Relaxed structures: Pd(001) on In2O3(01−12) (corundum structure)

The metal film is strained to fit the substrate, and the learned potential PET-MAD placed it. DFT then relaxed the substrate's upper half and the film's two nearest planes, with the rest of the film rigid.

The interface (24 In, 36 O and 36 Pd atoms), relaxed in r2SCAN+rVV10:
96
Lattice="5.4973 5.7782 0 -5.4973 5.7782 0 0 0 29.5667" pbc="T T F"
O 0.818 1.825 5.5
O -3.57 4.714 5.5
O 1.928 4.714 5.5
O 0.818 7.603 5.5
In 0.12 3.78 5.866
In -2.872 6.669 5.866
In 2.625 6.669 5.866
In 0.12 9.558 5.866
O -1.636 2.499 6.536
O -1.116 5.388 6.536
O 4.381 5.388 6.536
O -1.636 8.277 6.536
In -0.019 1.202 7.462
In -2.733 4.092 7.462
In 2.764 4.092 7.462
In -0.019 6.981 7.462
O 0.821 3.287 7.88
O -3.573 6.176 7.881
O 1.924 6.177 7.881
O 0.821 9.066 7.88
O -0.824 1.434 9.427
O -1.926 4.324 9.427
O 3.571 4.324 9.427
O -0.824 7.213 9.427
In 0 3.504 9.801
In -2.75 6.393 9.801
In 2.747 6.393 9.801
In 0 9.283 9.801
O 1.629 2.204 10.639
O -4.378 5.093 10.639
O 1.12 5.093 10.639
O 1.629 7.982 10.639
In 0.004 0.906 11.487
In -2.743 3.79 11.481
In 2.747 3.794 11.481
In -0.007 6.675 11.477
O -0.809 2.974 11.827
O -1.939 5.86 11.819
O 3.57 5.864 11.818
O -0.822 8.749 11.813
O -3.544 4.021 13.438
O 1.959 4.022 13.438
O 0.79 6.896 13.422
O 0.805 1.134 13.451
In 0.015 8.987 13.748
In 0.028 3.221 13.779
In -2.77 6.095 13.769
In 2.741 6.13 13.755
O -1.603 1.923 14.622
O -1.134 4.797 14.617
O 4.395 4.808 14.609
O -1.629 7.67 14.615
In -0.008 0.644 15.508
In -2.722 3.526 15.496
In 2.792 3.524 15.475
In -0.042 6.39 15.502
O 1.928 5.569 15.725
O 0.849 8.41 15.699
O 0.86 2.67 15.802
O -3.585 5.53 15.831
Pd 2.346 6.127 17.688
Pd 0.469 8.057 17.716
Pd -1.348 9.962 17.716
Pd 1.324 3.224 17.856
Pd -4.143 5.088 17.888
Pd -2.211 7.174 17.865
Pd -0.554 1.192 18.048
Pd -0.44 5.198 17.968
Pd -2.326 3.151 18.077
Pd -0.458 3.206 20.018
Pd 1.361 5.113 20.005
Pd -2.293 5.169 19.987
Pd 3.141 7.044 20.039
Pd -4.115 7.062 19.972
Pd -0.453 7.088 19.994
Pd -2.316 8.983 19.978
Pd -0.473 10.925 20.045
Pd 1.343 9.032 20.053
Pd -0.474 1.289 22.06
Pd -2.307 3.215 22.06
Pd 1.358 3.215 22.06
Pd -4.139 5.141 22.06
Pd -0.474 5.141 22.06
Pd 3.191 5.141 22.06
Pd -2.307 7.067 22.06
Pd 1.358 7.067 22.06
Pd -0.474 8.993 22.06
Pd -0.474 3.215 24.006
Pd -2.307 5.141 24.006
Pd 1.358 5.141 24.006
Pd -4.139 7.067 24.006
Pd -0.474 7.067 24.006
Pd 3.191 7.067 24.006
Pd -2.307 8.993 24.006
Pd 1.358 8.993 24.006
Pd -0.474 10.919 24.006

The strained film alone (36 Pd atoms), relaxed in r2SCAN+rVV10:
36
Lattice="5.4973 5.7782 0 -5.4973 5.7782 0 0 0 29.5667" pbc="T T F"
Pd 2.279 6.092 17.75
Pd 0.453 8.02 17.75
Pd -1.374 9.953 17.751
Pd -0.512 1.189 17.959
Pd -2.343 3.117 17.957
Pd 1.392 3.314 17.963
Pd -4.168 5.05 17.96
Pd -0.442 5.241 17.958
Pd -2.266 7.175 17.961
Pd -0.474 3.212 19.966
Pd -2.304 5.139 19.967
Pd 1.34 5.155 20.039
Pd -4.135 7.067 19.967
Pd -0.489 7.082 20.037
Pd 3.194 7.063 20.035
Pd -2.321 9.011 20.036
Pd 1.365 8.991 20.035
Pd -0.468 10.917 20.038
Pd -0.474 1.289 22.06
Pd -2.307 3.215 22.06
Pd 1.358 3.215 22.06
Pd -4.139 5.141 22.06
Pd -0.474 5.141 22.06
Pd 3.191 5.141 22.06
Pd -2.307 7.067 22.06
Pd 1.358 7.067 22.06
Pd -0.474 8.993 22.06
Pd -0.474 3.215 24.006
Pd -2.307 5.141 24.006
Pd 1.358 5.141 24.006
Pd -4.139 7.067 24.006
Pd -0.474 7.067 24.006
Pd 3.191 7.067 24.006
Pd -2.307 8.993 24.006
Pd 1.358 8.993 24.006
Pd -0.474 10.919 24.006

The substrate's slab alone (24 In and 36 O atoms), relaxed in r2SCAN+rVV10:
60
Lattice="5.4973 5.7782 0 -5.4973 5.7782 0 0 0 29.5667" pbc="T T F"
O 0.818 1.825 5.5
O -3.57 4.714 5.5
O 1.928 4.714 5.5
O 0.818 7.603 5.5
In 0.12 3.78 5.866
In -2.872 6.669 5.866
In 2.625 6.669 5.866
In 0.12 9.558 5.866
O -1.636 2.499 6.536
O -1.116 5.388 6.536
O 4.381 5.388 6.536
O -1.636 8.277 6.536
In -0.019 1.202 7.462
In -2.733 4.092 7.462
In 2.764 4.092 7.462
In -0.019 6.981 7.462
O 0.821 3.287 7.88
O -3.573 6.176 7.881
O 1.924 6.177 7.881
O 0.821 9.066 7.88
O -0.824 1.434 9.427
O -1.926 4.324 9.427
O 3.571 4.324 9.427
O -0.824 7.213 9.427
In 0 3.504 9.801
In -2.75 6.393 9.801
In 2.747 6.393 9.801
In 0 9.283 9.801
O 1.629 2.204 10.639
O -4.378 5.093 10.639
O 1.12 5.093 10.639
O 1.629 7.982 10.639
In -0.001 0.904 11.472
In -2.75 3.793 11.472
In 2.748 3.793 11.472
In -0.001 6.682 11.472
O -0.824 2.974 11.845
O -1.927 5.863 11.845
O 3.571 5.863 11.845
O -0.824 8.752 11.845
O 0.82 1.12 13.392
O -3.573 4.009 13.392
O 1.925 4.009 13.392
O 0.82 6.898 13.392
In -0.019 3.205 13.81
In -2.734 6.094 13.81
In 2.763 6.094 13.81
In -0.019 8.983 13.81
O -1.636 1.908 14.735
O -1.117 4.797 14.736
O 4.38 4.797 14.736
O -1.636 7.686 14.735
In 0.119 0.627 15.405
In -2.873 3.516 15.405
In 2.625 3.516 15.405
In 0.119 6.405 15.405
O 0.817 2.584 15.771
O -3.57 5.473 15.771
O 1.927 5.473 15.771
O 0.817 8.362 15.771

The strained film alone (36 Pd atoms), relaxed in r2SCAN+rVV10:
36
Lattice="5.4973 5.7782 0 -5.4973 5.7782 0 0 0 29.5667" pbc="T T F"
Pd 1.283 2.267 17.825
Pd -0.549 4.193 17.825
Pd 3.116 4.193 17.825
Pd -2.382 6.119 17.825
Pd 1.283 6.119 17.825
Pd 4.948 6.119 17.825
Pd -0.549 8.045 17.825
Pd 3.116 8.045 17.825
Pd 1.283 9.971 17.825
Pd -0.548 2.268 19.851
Pd -2.381 4.194 19.851
Pd 1.284 4.194 19.851
Pd -4.213 6.12 19.851
Pd -0.548 6.12 19.851
Pd 3.116 6.12 19.851
Pd -2.381 8.046 19.851
Pd 1.284 8.046 19.851
Pd -0.548 9.972 19.851
Pd 1.285 2.269 21.892
Pd -0.547 4.195 21.892
Pd 3.118 4.195 21.892
Pd -2.379 6.121 21.892
Pd 1.285 6.121 21.892
Pd 4.95 6.121 21.892
Pd -0.547 8.047 21.892
Pd 3.118 8.047 21.892
Pd 1.285 9.973 21.892
Pd -0.547 2.269 23.838
Pd -2.379 4.195 23.838
Pd 1.285 4.195 23.838
Pd -4.212 6.121 23.838
Pd -0.547 6.121 23.838
Pd 3.118 6.121 23.838
Pd -2.379 8.047 23.838
Pd 1.285 8.047 23.838
Pd -0.547 9.973 23.838
